Relaxed point defects in InNbO4 (C2/m)

Each is one defect in a periodic cell, named by the atoms that it adds and removes. Nearby atoms may have rearranged, and its site needn't be the most stable one. Unless it was free, the lattice is the bulk crystal's, which may come from another functional.

One Nb vacancy (In16Nb15O64, net moment 1 μB), relaxed in r2SCAN:
95
Lattice="2.0966 7.781 -6.6437 2.0966 -7.781 -6.6437 -6.9623 0 -19.9696" pbc="T T T"
O -2.868 -0.025 -31.199
O -3.062 1.781 -28.881
O -2.471 -2.096 -28.406
O -4.035 1.162 -28.226
O -3.175 -4.13 -26.664
O -3.09 3.743 -26.704
In -2.955 -3.977 -24.648
O -0.626 -0.06 -24.564
In -2.906 3.86 -24.603
In -2.841 -0.069 -24.375
O -2.263 1.891 -24.311
O -2.283 -2.047 -24.214
O -4.907 -0.052 -24.197
O -4.994 -3.899 -24.077
O -4.955 3.901 -24.144
O -0.22 -2.012 -22.384
O -0.227 1.887 -22.418
O -2.889 3.867 -22.331
O -3.07 -4.059 -22.235
O -2.874 -0.071 -22.202
O -4.531 1.903 -22.051
In -2.259 -2.078 -21.892
O -4.628 -1.928 -21.929
In -2.258 1.949 -21.895
In -2.388 5.875 -21.891
Nb -5.113 -3.74 -21.834
Nb -5.025 0.092 -21.783
Nb -5.045 3.95 -21.807
O -5.09 0.05 -20.007
O -2.078 -5.885 -19.855
O -2.029 1.951 -19.851
O -2.096 -2.062 -19.85
O -2.031 5.81 -19.837
Nb -2.222 -5.862 -18.062
Nb -2.251 -1.97 -18.051
Nb -2.187 1.919 -18.062
Nb -2.191 5.773 -18.055
O -2.647 -3.965 -17.898
In -5.008 -0.01 -17.89
O -2.565 -0.025 -17.938
O -2.62 3.879 -17.919
O -4.321 -1.98 -17.683
O 2.307 0 -17.603
O -4.268 1.939 -17.612
O -0.457 -1.994 -17.465
O -0.4 1.955 -17.473
O -4.854 0.019 -15.766
O -2.256 2.014 -15.758
O -2.36 -1.978 -15.75
O 1.553 -1.939 -15.651
O 1.606 1.939 -15.638
O -0.146 -0.004 -15.36
O -0.14 -3.896 -15.302
In 2.275 -0.013 -15.324
In -4.266 1.857 -15.27
O -0.062 3.894 -15.285
Nb -0.541 -5.835 -15.165
Nb -0.582 -1.934 -15.171
Nb -0.48 1.934 -15.155
Nb -0.519 5.813 -15.15
O -0.679 -5.848 -13.374
O -0.679 -1.916 -13.367
O -0.637 1.92 -13.36
O -0.674 5.834 -13.358
O 2.188 0.012 -13.277
Nb 2.332 0.011 -11.488
Nb 2.312 -3.87 -11.365
Nb 2.276 3.896 -11.402
In -0.454 -5.827 -11.313
In -0.45 -1.929 -11.302
In -0.465 1.937 -11.292
In -0.502 5.838 -11.294
O 1.886 -1.919 -11.203
O 1.877 1.969 -11.239
O 0.193 -3.883 -10.946
O 0.184 3.895 -10.945
O -2.51 -1.939 -10.813
O 0.199 0.006 -10.835
O -2.528 1.893 -10.837
O 2.205 -3.889 -9.13
O 2.159 4.004 -9.058
O -0.499 -1.953 -8.954
O 2.293 0.224 -9.022
O -0.527 1.967 -8.959
O -2.199 -0.011 -8.651
In 0.188 -3.896 -8.617
In 0.09 0.006 -8.607
In 0.104 3.914 -8.587
O 0.392 0.004 -6.563
O 0.359 -3.88 -6.543
O 0.318 3.928 -6.527
Nb 0.239 0.001 -4.767
O -0.216 -1.928 -4.618
O -0.191 1.932 -4.62
O 0.155 0.018 -2.436
